Relaxed structures from a DFT study of these cases:
- Mo(CO)6 adsorbed on a full inhibitor layer of trichloro(propyl)silane (bound by Si(nPr)Cl3 + H* → SiC3H7Cl2* + HCl; 2.6 per nm²) on amorphous Si3N4 with 4.3 NH2 and 4.3 NH per nm²
- the reaction Mo(CO)6 → Mo(CO)5* + CO at a full inhibitor layer of trichloro(propyl)silane (bound by Si(nPr)Cl3 + H* → SiC3H7Cl2* + HCl; 2.6 per nm²) on amorphous Si3N4 with 4.3 NH2 and 4.3 NH per nm²
- the reaction Mo(CO)6 → MoC6O6(NH2)* (in which the surface's Si-N bond parts, with what it took from the surface in brackets) at a full inhibitor layer of trichloro(propyl)silane (bound by Si(nPr)Cl3 + H* → SiC3H7Cl2* + HCl; 2.6 per nm²) on amorphous Si3N4 with 4.3 NH2 and 4.3 NH per nm²
- Mo(CO)6 adsorbed on a full inhibitor layer of trichloro(propyl)silane (bound by Si(nPr)Cl3 + H* → SiC3H7Cl2* + HCl; 2.6 per nm²), less one molecule per cell, on amorphous Si3N4 with 4.3 NH2 and 4.3 NH per nm²
- the reaction Mo(CO)6 → Mo(CO)5* + CO at a full inhibitor layer of trichloro(propyl)silane (bound by Si(nPr)Cl3 + H* → SiC3H7Cl2* + HCl; 2.6 per nm²), less one molecule per cell, on amorphous Si3N4 with 4.3 NH2 and 4.3 NH per nm²
- the reaction Mo(CO)6 → MoC6O6(NH2)* (in which the surface's Si-N bond parts, with what it took from the surface in brackets) at a full inhibitor layer of trichloro(propyl)silane (bound by Si(nPr)Cl3 + H* → SiC3H7Cl2* + HCl; 2.6 per nm²), less one molecule per cell, on amorphous Si3N4 with 4.3 NH2 and 4.3 NH per nm²

They can include metastable forms and reference structures, such as a clean host or a free molecule. Learned potentials proposed many of the starting structures, and made any amorphous part.

A slab (C12Cl4H40MoN46O6Si33), relaxed in r2SCAN+rVV10 with the first 39 atoms held:
142
Lattice="10.7284 0 0 0.5929 10.8538 0 0 0 30" pbc="T T F"
H 2.188 4.547 6
H 5.754 2.33 6.18
H 10.494 4.261 6.169
H 3.997 7.335 6.398
H 6.981 8.052 6.418
H 3.483 2.948 6.589
H 6.258 10.457 6.727
H 5.228 4.859 6.786
Si 1.007 4.577 6.898
H 1.956 8.568 7.009
H 10.335 1.802 7.178
N 3.734 6.919 7.282
Si 5.192 1.868 7.478
N 3.711 2.662 7.536
N 8.811 6.255 7.483
H 2.967 10.382 7.474
N 5.474 0.144 7.553
H 8.732 0.884 7.606
H 11.187 8.916 7.608
N 0.959 6.191 7.706
Si 7.428 7.49 7.714
N 8.138 0.096 7.828
Si 4.791 5.75 7.882
Si 2.231 7.385 7.867
N 10.335 8.554 8.019
N 1.193 3.546 8.275
Si 10.277 6.88 8.401
N 3.258 10.443 8.433
Si 10.619 2.415 8.501
N 6.178 6.616 8.522
Si 6.697 0.455 8.707
N 6.376 2.136 8.839
Si 2.889 3.427 8.774
Si 9.291 9.658 8.783
Si 8.696 4.95 8.914
N 7.897 8.588 8.904
N 9.094 3.269 8.985
N 3.942 4.813 9.137
N 2.371 7.853 9.543
Si 2.264 0.794 9.618
N 0.542 1.143 9.562
Si 3.487 9.259 9.629
Si 7.494 3.031 9.838
N 9.8 5.96 9.787
N 7.272 4.741 9.888
N 3.083 2.26 9.994
N 4.98 8.623 10.003
Si 6.638 8.916 10.041
Si 6.426 6.202 10.22
N 7.097 10.532 10.343
N 9.636 10.532 10.313
Si 3.922 5.095 10.825
N 3.428 10.556 10.81
Si 10.521 0.273 10.888
Si 1.965 7.06 11.091
N 7.037 7.593 11.105
N 2.294 5.342 11.264
N 5.013 6.283 11.25
Si 10.033 5.738 11.449
N 7.775 2.464 11.461
Si 8.416 10.345 11.51
Si 3.651 2.448 11.619
N 4.636 3.794 11.618
Si 4.702 7.943 11.621
N 0.968 9.669 11.554
N 11.109 7.054 11.745
N 10.528 4.11 11.831
N 3.027 7.99 12.133
N 4.739 1.267 12.22
N 10.473 1.344 12.276
Si 9.435 2.771 12.282
Si 4.376 10.705 12.271
Si 1.469 4.262 12.398
Si 10.628 8.579 12.365
N 8.961 8.871 12.365
Si 6.437 1.764 12.534
H 5.009 4.047 12.528
N 8.708 6.016 12.498
N 2.222 2.691 12.571
Si 7.919 7.514 12.555
N 5.249 9.274 12.601
Si 2.144 9.374 12.789
N 7.365 0.381 12.897
Si 1.264 1.407 13.235
H 8.66 5.392 13.296
N 2.918 10.826 13.305
H 5.777 9.124 13.455
N 0.861 8.779 13.838
H 7.902 10.701 13.753
N 6.253 2.849 13.877
N 9.017 3.206 13.913
H 7.082 3.453 13.942
N 1.615 4.992 13.946
H 1.343 5.961 14.045
N 7.065 7.665 14.053
H 6.472 6.896 14.338
H 9.835 3.572 14.391
H 8.675 2.444 14.489
H 1.285 4.451 14.735
N 0.816 1.885 14.826
H 7.647 7.927 14.841
H 3.62 3.976 15.212
H 3.56 8.43 15.152
H 10.753 1.421 15.254
Si 5.587 2.57 15.416
Cl 4.746 0.69 15.528
H 1.585 1.881 15.486
Si 0.531 8.788 15.471
C 4.37 3.829 16.001
Cl 10.343 6.979 15.973
Cl 9.789 10.189 15.957
H 4.918 4.78 16.068
H 2.859 7.111 16.064
C 3.195 8.151 16.148
H 2.31 10.111 16.439
C 2.017 9.058 16.532
Cl 7.155 2.527 16.787
H 5.179 7.612 16.853
H 2.018 4.871 17.113
O 7.308 6.067 17.133
C 4.338 8.241 17.15
H 4.701 9.267 17.239
H 3.115 2.596 17.253
C 3.703 3.516 17.345
O 10.498 2.958 17.647
H 1.736 8.899 17.578
C 2.809 4.648 17.835
H 3.387 5.564 17.982
C 7.941 5.714 18.017
H 4.469 3.305 18.099
H 4.009 7.921 18.142
C 9.969 3.69 18.347
H 2.339 4.393 18.787
C 10.546 6.376 19.337
O 0.675 7.124 19.251
Mo 9.031 5.011 19.611
C 7.535 3.657 20.003
O 6.699 2.923 20.256
C 8.09 6.352 20.85
C 10.093 4.235 21.188
O 7.565 7.1 21.534
O 10.686 3.79 22.055

A slab (C12Cl4H40MoN46O6Si33), relaxed in r2SCAN+rVV10 with the first 39 atoms held:
142
Lattice="10.7284 0 0 0.5929 10.8538 0 0 0 30" pbc="T T F"
H 2.188 4.547 6
H 5.754 2.33 6.18
H 10.494 4.261 6.169
H 3.997 7.335 6.398
H 6.981 8.052 6.418
H 3.483 2.948 6.589
H 6.258 10.457 6.727
H 5.228 4.859 6.786
Si 1.007 4.577 6.898
H 1.956 8.568 7.009
H 10.335 1.802 7.178
N 3.734 6.919 7.282
Si 5.192 1.868 7.478
N 3.711 2.662 7.536
N 8.811 6.255 7.483
H 2.967 10.382 7.474
N 5.474 0.144 7.553
H 8.732 0.884 7.606
H 11.187 8.916 7.608
N 0.959 6.191 7.706
Si 7.428 7.49 7.714
N 8.138 0.096 7.828
Si 4.791 5.75 7.882
Si 2.231 7.385 7.867
N 10.335 8.554 8.019
N 1.193 3.546 8.275
Si 10.277 6.88 8.401
N 3.258 10.443 8.433
Si 10.619 2.415 8.501
N 6.178 6.616 8.522
Si 6.697 0.455 8.707
N 6.376 2.136 8.839
Si 2.889 3.427 8.774
Si 9.291 9.658 8.783
Si 8.696 4.95 8.914
N 7.897 8.588 8.904
N 9.094 3.269 8.985
N 3.942 4.813 9.137
N 2.371 7.853 9.543
Si 2.264 0.794 9.618
N 0.542 1.143 9.562
Si 3.487 9.259 9.629
Si 7.494 3.031 9.838
N 9.8 5.96 9.788
N 7.272 4.741 9.889
N 3.083 2.26 9.994
N 4.98 8.623 10.002
Si 6.638 8.917 10.041
Si 6.426 6.202 10.22
N 7.097 10.532 10.343
N 9.636 10.533 10.313
Si 3.922 5.095 10.825
N 3.428 10.556 10.81
Si 10.52 0.274 10.888
Si 1.965 7.06 11.091
N 7.037 7.593 11.106
N 2.294 5.342 11.264
N 5.013 6.283 11.25
Si 10.033 5.738 11.45
N 7.775 2.464 11.462
Si 8.416 10.345 11.51
Si 3.65 2.448 11.619
N 4.636 3.794 11.619
Si 4.702 7.944 11.621
N 0.968 9.669 11.554
N 11.109 7.054 11.745
N 10.527 4.11 11.831
N 3.027 7.991 12.133
N 4.739 1.267 12.22
N 10.472 1.344 12.276
Si 9.434 2.771 12.282
Si 4.377 10.706 12.271
Si 1.468 4.263 12.398
Si 10.629 8.58 12.365
N 8.962 8.871 12.365
Si 6.437 1.764 12.534
H 5.007 4.047 12.529
N 8.708 6.017 12.499
N 2.221 2.692 12.571
Si 7.919 7.514 12.556
N 5.249 9.274 12.601
Si 2.145 9.375 12.787
N 7.364 0.381 12.897
Si 1.263 1.408 13.235
H 8.66 5.393 13.296
N 2.918 10.827 13.305
H 5.778 9.124 13.455
N 0.864 8.78 13.838
H 7.902 10.701 13.753
N 6.249 2.846 13.879
N 9.016 3.205 13.914
H 7.078 3.451 13.949
N 1.613 4.992 13.945
H 1.344 5.963 14.043
N 7.065 7.667 14.053
H 6.471 6.898 14.338
H 9.834 3.571 14.392
H 8.675 2.442 14.489
H 1.281 4.453 14.735
N 0.816 1.886 14.826
H 7.648 7.925 14.841
H 3.61 3.954 15.207
H 3.557 8.389 15.157
H 10.755 1.417 15.253
Si 5.581 2.557 15.417
Cl 4.751 0.672 15.522
H 1.585 1.881 15.486
Si 0.537 8.793 15.471
C 4.355 3.808 16.001
Cl 10.341 6.989 15.972
Cl 9.801 10.201 15.957
H 4.899 4.762 16.072
H 2.84 7.091 16.085
C 3.191 8.127 16.156
H 2.332 10.102 16.431
C 2.026 9.053 16.532
Cl 7.146 2.515 16.789
H 5.168 7.563 16.859
H 1.99 4.839 17.089
O 7.339 6.028 17.088
H 3.1 2.567 17.245
C 4.339 8.21 17.153
H 4.722 9.23 17.226
C 3.679 3.491 17.339
H 1.74 8.906 17.579
O 10.5 2.865 17.694
C 2.773 4.618 17.82
H 3.343 5.537 17.977
C 7.966 5.671 17.974
H 4.44 3.287 18.099
H 4.013 7.909 18.152
C 9.971 3.619 18.371
H 2.29 4.36 18.765
O 0.733 7.026 19.226
C 10.582 6.304 19.31
Mo 9.032 4.982 19.59
C 7.506 3.662 19.989
O 6.661 2.94 20.249
C 8.096 6.379 20.769
C 10.047 4.231 21.21
O 7.573 7.161 21.416
O 10.604 3.807 22.111

A slab (C6Cl4H40N46Si33), relaxed in r2SCAN+rVV10 with the first 39 atoms held:
129
Lattice="10.7284 0 0 0.5929 10.8538 0 0 0 27.5" pbc="T T F"
H 2.188 4.547 6
H 5.754 2.33 6.18
H 10.494 4.261 6.169
H 3.997 7.335 6.398
H 6.981 8.052 6.417
H 3.483 2.948 6.589
H 6.258 10.457 6.727
H 5.228 4.859 6.786
Si 1.007 4.577 6.898
H 1.956 8.568 7.009
H 10.335 1.802 7.178
N 3.734 6.919 7.282
Si 5.192 1.868 7.478
N 3.711 2.662 7.536
N 8.811 6.255 7.483
H 2.967 10.382 7.474
N 5.474 0.144 7.553
H 8.732 0.884 7.605
H 11.187 8.916 7.608
N 0.959 6.191 7.706
Si 7.428 7.49 7.714
N 8.138 0.096 7.828
Si 4.791 5.75 7.882
Si 2.231 7.385 7.867
N 10.335 8.554 8.019
N 1.193 3.546 8.275
Si 10.277 6.88 8.401
N 3.258 10.443 8.433
Si 10.619 2.415 8.501
N 6.178 6.616 8.522
Si 6.697 0.455 8.707
N 6.376 2.136 8.839
Si 2.889 3.427 8.774
Si 9.291 9.658 8.783
Si 8.696 4.95 8.914
N 7.897 8.588 8.904
N 9.094 3.269 8.985
N 3.942 4.813 9.137
N 2.371 7.853 9.543
Si 2.267 0.795 9.619
N 0.545 1.142 9.558
Si 3.487 9.261 9.63
Si 7.496 3.03 9.84
N 9.794 5.968 9.784
N 7.275 4.742 9.893
N 3.081 2.264 10.001
N 4.979 8.623 10
Si 6.637 8.919 10.04
Si 6.426 6.203 10.219
N 7.099 10.533 10.342
N 9.643 10.531 10.31
Si 3.927 5.089 10.826
N 3.432 10.559 10.811
Si 10.53 0.27 10.888
Si 1.969 7.056 11.096
N 7.03 7.597 11.108
N 2.303 5.334 11.282
N 5.013 6.282 11.251
Si 10.022 5.744 11.439
N 7.782 2.459 11.46
Si 8.424 10.341 11.504
Si 3.654 2.452 11.628
N 4.652 3.789 11.614
Si 4.705 7.945 11.619
N 0.969 9.661 11.555
N 11.111 7.046 11.746
N 10.509 4.112 11.798
N 3.03 7.987 12.137
N 4.733 1.271 12.247
N 10.496 1.344 12.271
Si 9.443 2.756 12.278
Si 4.373 10.705 12.28
Si 1.426 4.252 12.38
Si 10.632 8.572 12.369
N 8.967 8.865 12.357
Si 6.447 1.757 12.54
H 5.055 4.037 12.512
N 8.712 6.025 12.504
N 2.227 2.717 12.586
Si 7.918 7.52 12.555
N 5.247 9.275 12.6
Si 2.142 9.368 12.792
N 7.374 0.372 12.888
Si 1.287 1.414 13.27
H 8.601 5.364 13.262
N 2.913 10.819 13.308
H 5.789 9.134 13.448
N 0.862 8.773 13.847
H 7.923 10.702 13.751
N 6.286 2.827 13.891
N 9.055 3.213 13.911
H 7.153 3.373 13.991
N 1.288 4.867 13.993
H 0.811 5.755 14.106
N 7.07 7.68 14.053
H 9.819 3.743 14.32
H 6.459 6.926 14.339
H 8.838 2.451 14.544
H 2.143 4.905 14.534
H 7.657 7.937 14.838
N 0.974 1.825 14.897
H 3.325 3.177 14.99
H 0.875 2.815 15.081
H 0.296 1.292 15.425
Si 5.583 2.496 15.408
Si 0.523 8.872 15.48
Cl 5.198 0.475 15.634
H 4.302 4.5 15.642
C 4.042 3.44 15.778
H 2.627 9.925 15.841
Cl 9.776 10.308 15.859
Cl 10.319 7.111 16.089
C 2.029 9.269 16.488
H 2.596 8.334 16.586
H 1.501 4.154 16.749
Cl 7.001 2.989 16.835
H 3.021 2.194 17.196
C 3.421 3.212 17.159
C 2.315 4.213 17.475
H 2.698 5.237 17.453
H 0.725 0.022 17.734
H 4.196 3.275 17.929
C 1.84 9.923 17.86
H 2.828 10.17 18.26
H 1.891 4.039 18.465
H 10.79 8.867 18.531
C 1.087 9.054 18.858
H 1.574 8.083 18.979
H 1.041 9.532 19.837

A slab (C12Cl4H40MoN46O6Si33), relaxed in r2SCAN+rVV10 with the first 39 atoms held:
142
Lattice="10.7284 0 0 0.5929 10.8538 0 0 0 30" pbc="T T F"
H 2.188 4.547 6
H 5.754 2.33 6.18
H 10.494 4.261 6.169
H 3.997 7.335 6.398
H 6.981 8.052 6.417
H 3.483 2.948 6.589
H 6.258 10.457 6.727
H 5.228 4.859 6.786
Si 1.007 4.577 6.898
H 1.956 8.568 7.009
H 10.335 1.802 7.178
N 3.734 6.919 7.282
Si 5.192 1.868 7.478
N 3.711 2.662 7.536
N 8.811 6.255 7.483
H 2.967 10.382 7.474
N 5.474 0.144 7.553
H 8.732 0.884 7.606
H 11.187 8.916 7.608
N 0.959 6.191 7.706
Si 7.428 7.49 7.714
N 8.138 0.096 7.828
Si 4.791 5.75 7.882
Si 2.231 7.385 7.867
N 10.335 8.554 8.019
N 1.193 3.546 8.275
Si 10.277 6.88 8.401
N 3.258 10.443 8.433
Si 10.619 2.415 8.501
N 6.178 6.616 8.522
Si 6.697 0.455 8.707
N 6.376 2.136 8.839
Si 2.889 3.427 8.774
Si 9.291 9.658 8.783
Si 8.696 4.95 8.914
N 7.897 8.588 8.904
N 9.094 3.269 8.985
N 3.942 4.813 9.137
N 2.371 7.853 9.543
N 0.56 1.15 9.544
Si 2.275 0.802 9.611
Si 3.48 9.262 9.634
Si 7.489 3.031 9.846
N 9.781 5.978 9.794
N 7.277 4.747 9.9
N 3.092 2.265 9.996
N 4.985 8.653 10.043
Si 6.646 8.917 10.044
Si 6.419 6.201 10.224
N 7.104 10.532 10.34
N 9.65 10.574 10.278
Si 3.925 5.072 10.83
N 3.43 10.563 10.805
Si 10.54 0.281 10.866
Si 1.971 7.038 11.097
N 7.01 7.6 11.139
N 4.998 6.281 11.228
N 2.301 5.319 11.287
N 7.761 2.467 11.469
Si 10.015 5.751 11.458
N 0.986 9.661 11.499
Si 8.445 10.365 11.474
Si 3.66 2.445 11.625
N 4.666 3.78 11.622
Si 4.691 7.93 11.627
N 0.389 7.043 11.746
N 10.491 4.115 11.803
N 3.02 7.981 12.135
N 4.744 1.246 12.209
N 9.001 8.874 12.248
N 10.496 1.341 12.251
Si 9.43 2.748 12.276
Si 10.654 8.586 12.33
Si 4.374 10.699 12.265
Si 1.416 4.243 12.392
H 4.991 4.049 12.546
Si 6.444 1.743 12.56
N 2.229 2.709 12.578
N 8.737 6.071 12.574
Si 7.948 7.562 12.554
N 5.217 9.23 12.696
Si 2.139 9.384 12.758
N 7.391 0.361 12.867
H 8.514 5.345 13.246
Si 1.282 1.413 13.259
N 2.921 10.819 13.293
H 4.99 9.04 13.671
N 0.851 8.835 13.813
H 8.038 10.736 13.753
N 9.02 3.195 13.891
N 6.224 2.704 13.984
N 1.261 4.824 14.008
H 7.025 3.327 14.124
O 4.311 5.56 14.172
H 0.732 5.677 14.152
N 7.352 7.888 14.209
H 6.812 8.751 14.161
H 9.775 3.715 14.327
H 8.761 2.451 14.53
H 2.122 4.906 14.535
H 8.213 8.187 14.673
N 0.932 1.816 14.875
C 5.162 5.917 14.863
H 0.865 2.81 15.063
H 3.313 2.994 15.24
Cl 5.16 0.123 15.397
H 0.231 1.307 15.393
Si 5.563 2.164 15.475
Si 0.565 8.967 15.46
Cl 9.604 10.165 15.779
H 2.503 10.347 15.8
C 4.028 2.989 16.072
C 8.075 5.337 16.075
Mo 6.552 6.698 16.117
Cl 10.734 7.112 16.183
H 4.29 4.031 16.277
O 8.96 4.653 16.329
C 1.978 9.625 16.437
H 2.65 8.769 16.547
Cl 7.022 2.289 16.923
C 5.286 8.077 16.895
H 2.985 1.388 17.047
H 1.508 3.441 17.147
C 3.39 2.365 17.316
C 7.764 7.678 17.457
C 5.891 5.633 17.628
O 4.693 8.765 17.599
H 0.471 0.269 17.698
C 1.698 10.237 17.815
C 2.285 3.244 17.891
H 4.152 2.196 18.083
H 2.686 4.207 18.219
H 2.649 10.594 18.218
O 8.3 8.212 18.313
O 5.492 5.013 18.515
H 10.796 8.962 18.499
H 1.81 2.768 18.75
C 1.063 9.278 18.811
H 1.675 8.38 18.931
C 9.548 3.998 19.311
O 9.566 5.124 19.343
H 0.966 9.75 19.79

A slab (C11Cl4H40MoN46O5Si33), relaxed in r2SCAN+rVV10 with the first 39 atoms held:
140
Lattice="10.7284 0 0 0.5929 10.8538 0 0 0 30" pbc="T T F"
H 2.188 4.547 6
H 5.754 2.33 6.18
H 10.494 4.261 6.169
H 3.997 7.335 6.398
H 6.981 8.052 6.417
H 3.483 2.948 6.589
H 6.258 10.457 6.727
H 5.228 4.859 6.786
Si 1.007 4.577 6.898
H 1.956 8.568 7.009
H 10.335 1.802 7.178
N 3.734 6.919 7.282
Si 5.192 1.868 7.478
N 3.711 2.662 7.536
N 8.811 6.255 7.483
H 2.967 10.382 7.474
N 5.474 0.144 7.553
H 8.732 0.884 7.606
H 11.187 8.916 7.608
N 0.959 6.191 7.706
Si 7.428 7.49 7.714
N 8.138 0.096 7.828
Si 4.791 5.75 7.882
Si 2.231 7.385 7.867
N 10.335 8.554 8.019
N 1.193 3.546 8.275
Si 10.277 6.88 8.401
N 3.258 10.443 8.433
Si 10.619 2.415 8.501
N 6.178 6.616 8.522
Si 6.697 0.455 8.707
N 6.376 2.136 8.839
Si 2.889 3.427 8.774
Si 9.291 9.658 8.783
Si 8.696 4.95 8.914
N 7.897 8.588 8.904
N 9.094 3.269 8.985
N 3.942 4.813 9.137
N 2.371 7.853 9.543
N 0.559 1.151 9.545
Si 2.275 0.802 9.612
Si 3.48 9.262 9.634
Si 7.489 3.031 9.846
N 9.782 5.977 9.794
N 7.276 4.747 9.899
N 3.092 2.265 9.996
N 4.985 8.653 10.043
Si 6.646 8.917 10.044
Si 6.419 6.201 10.223
N 7.103 10.531 10.339
N 9.649 10.575 10.278
Si 3.925 5.072 10.83
N 3.43 10.563 10.805
Si 10.539 0.283 10.866
Si 1.971 7.038 11.097
N 7.01 7.6 11.138
N 4.998 6.281 11.228
N 2.301 5.319 11.287
N 7.761 2.469 11.471
Si 10.015 5.751 11.457
N 0.986 9.663 11.497
Si 8.444 10.365 11.473
Si 3.66 2.445 11.625
N 4.666 3.779 11.622
Si 4.691 7.929 11.627
N 0.389 7.044 11.745
N 10.491 4.115 11.804
N 3.02 7.981 12.135
N 4.745 1.246 12.208
N 9 8.874 12.248
N 10.494 1.342 12.253
Si 9.43 2.75 12.28
Si 10.653 8.587 12.327
Si 4.375 10.699 12.265
Si 1.416 4.243 12.393
H 4.991 4.049 12.546
Si 6.445 1.743 12.56
N 2.229 2.708 12.578
N 8.737 6.07 12.572
Si 7.948 7.561 12.553
N 5.218 9.229 12.695
Si 2.139 9.385 12.756
N 7.392 0.362 12.867
H 8.52 5.347 13.25
Si 1.282 1.413 13.26
N 2.921 10.819 13.293
H 4.993 9.039 13.671
N 0.85 8.837 13.81
H 8.033 10.734 13.751
N 9.021 3.202 13.896
N 6.223 2.703 13.984
N 1.261 4.824 14.008
H 7.021 3.33 14.126
O 4.308 5.553 14.168
H 0.733 5.678 14.151
N 7.353 7.881 14.21
H 6.815 8.745 14.166
H 9.779 3.718 14.332
H 8.759 2.46 14.535
H 2.121 4.905 14.536
H 8.216 8.175 14.675
N 0.932 1.814 14.876
C 5.156 5.913 14.861
H 0.866 2.807 15.067
H 3.303 2.978 15.24
Cl 5.161 0.117 15.388
H 0.229 1.304 15.391
Si 5.559 2.159 15.471
Si 0.556 8.968 15.455
Cl 9.604 10.179 15.774
H 2.511 10.321 15.804
C 4.021 2.978 16.069
C 8.066 5.328 16.115
Mo 6.542 6.696 16.117
Cl 10.702 7.115 16.164
H 4.279 4.021 16.271
O 8.945 4.648 16.4
C 1.972 9.608 16.439
H 2.631 8.742 16.555
Cl 7.011 2.281 16.924
C 5.279 8.083 16.877
H 2.991 1.373 17.052
H 1.508 3.421 17.158
C 3.393 2.353 17.317
C 7.744 7.684 17.458
C 5.852 5.637 17.619
O 4.687 8.777 17.576
H 0.479 0.266 17.693
C 1.693 10.226 17.815
C 2.29 3.229 17.896
H 4.161 2.187 18.079
H 2.691 4.194 18.217
H 2.646 10.571 18.223
O 8.277 8.219 18.315
O 5.432 5.029 18.504
H 10.77 8.973 18.488
H 1.823 2.757 18.762
C 1.04 9.274 18.807
H 1.639 8.368 18.928
H 0.944 9.745 19.786

A slab (C6Cl4H40N46Si33), relaxed in r2SCAN+rVV10 with the first 39 atoms held:
129
Lattice="10.7284 0 0 0.5929 10.8538 0 0 0 27.5" pbc="T T F"
H 2.188 4.547 6
H 5.754 2.33 6.18
H 10.494 4.261 6.169
H 3.997 7.335 6.398
H 6.981 8.052 6.417
H 3.483 2.948 6.589
H 6.258 10.457 6.727
H 5.228 4.859 6.786
Si 1.007 4.577 6.898
H 1.956 8.568 7.009
H 10.335 1.802 7.178
N 3.734 6.919 7.282
Si 5.192 1.868 7.478
N 3.711 2.662 7.536
N 8.811 6.255 7.483
H 2.967 10.382 7.474
N 5.474 0.144 7.553
H 8.732 0.884 7.605
H 11.187 8.916 7.608
N 0.959 6.191 7.706
Si 7.428 7.49 7.714
N 8.138 0.096 7.828
Si 4.791 5.75 7.882
Si 2.231 7.385 7.867
N 10.335 8.554 8.019
N 1.193 3.546 8.275
Si 10.277 6.88 8.401
N 3.258 10.443 8.433
Si 10.619 2.415 8.501
N 6.178 6.616 8.522
Si 6.697 0.455 8.707
N 6.376 2.136 8.839
Si 2.889 3.427 8.774
Si 9.291 9.658 8.783
Si 8.696 4.95 8.914
N 7.897 8.588 8.904
N 9.094 3.269 8.985
N 3.942 4.813 9.137
N 2.371 7.853 9.543
Si 2.267 0.795 9.619
N 0.544 1.14 9.558
Si 3.487 9.26 9.628
Si 7.496 3.031 9.837
N 9.791 5.973 9.784
N 7.273 4.741 9.888
N 3.075 2.267 10.007
N 4.98 8.621 9.998
Si 6.638 8.917 10.041
Si 6.426 6.201 10.219
N 7.099 10.532 10.342
N 9.643 10.527 10.31
Si 3.92 5.089 10.826
N 3.433 10.557 10.809
Si 10.525 0.27 10.886
Si 1.97 7.052 11.095
N 7.033 7.593 11.108
N 5.012 6.279 11.248
N 2.294 5.331 11.267
Si 10.026 5.743 11.439
N 7.778 2.467 11.459
Si 8.424 10.339 11.505
Si 3.64 2.451 11.64
N 4.632 3.792 11.631
Si 4.706 7.94 11.617
N 0.974 9.671 11.568
N 0.385 7.048 11.75
N 10.519 4.11 11.779
N 3.032 7.987 12.136
N 4.736 1.272 12.246
N 10.476 1.35 12.264
Si 9.439 2.777 12.272
Si 4.385 10.702 12.27
Si 1.431 4.256 12.396
Si 10.637 8.574 12.372
N 8.972 8.864 12.356
Si 6.449 1.761 12.533
H 5.021 4.05 12.532
N 8.709 6.016 12.498
N 2.214 2.7 12.609
Si 7.924 7.515 12.553
N 5.256 9.271 12.593
Si 2.152 9.369 12.8
N 7.373 0.375 12.885
Si 1.252 1.387 13.249
H 8.664 5.39 13.294
N 2.937 10.823 13.307
H 5.804 9.132 13.437
H 7.926 10.708 13.749
N 6.288 2.827 13.891
N 9.072 3.244 13.905
N 0.868 8.774 13.853
H 7.126 3.414 13.978
N 1.327 4.928 13.966
H 1.077 5.898 14.094
N 7.081 7.691 14.052
H 9.889 3.683 14.329
H 6.466 6.945 14.349
H 8.767 2.507 14.531
H 1.944 4.609 14.695
H 7.669 7.961 14.833
N 0.77 1.702 14.862
H 3.296 3.054 14.964
H 10.606 1.334 15.159
Si 5.584 2.49 15.404
Si 0.504 8.855 15.483
Cl 5.262 0.457 15.649
H 1.464 1.496 15.568
H 4.187 4.43 15.594
C 3.993 3.36 15.756
H 2.621 9.889 15.846
Cl 9.687 10.222 15.854
Cl 10.356 7.069 16.091
C 1.991 9.282 16.509
H 1.342 3.709 16.672
H 2.537 8.343 16.671
Cl 6.96 3.055 16.841
C 3.387 3.137 17.145
H 3.157 2.073 17.273
H 2.346 5.038 17.258
C 2.133 3.972 17.379
H 0.653 0.088 17.671
C 1.775 9.999 17.845
H 4.135 3.374 17.908
H 2.754 10.267 18.256
H 1.743 3.827 18.388
H 10.714 8.967 18.528
C 1.006 9.168 18.864
H 1.494 8.204 19.03
H 0.944 9.683 19.824
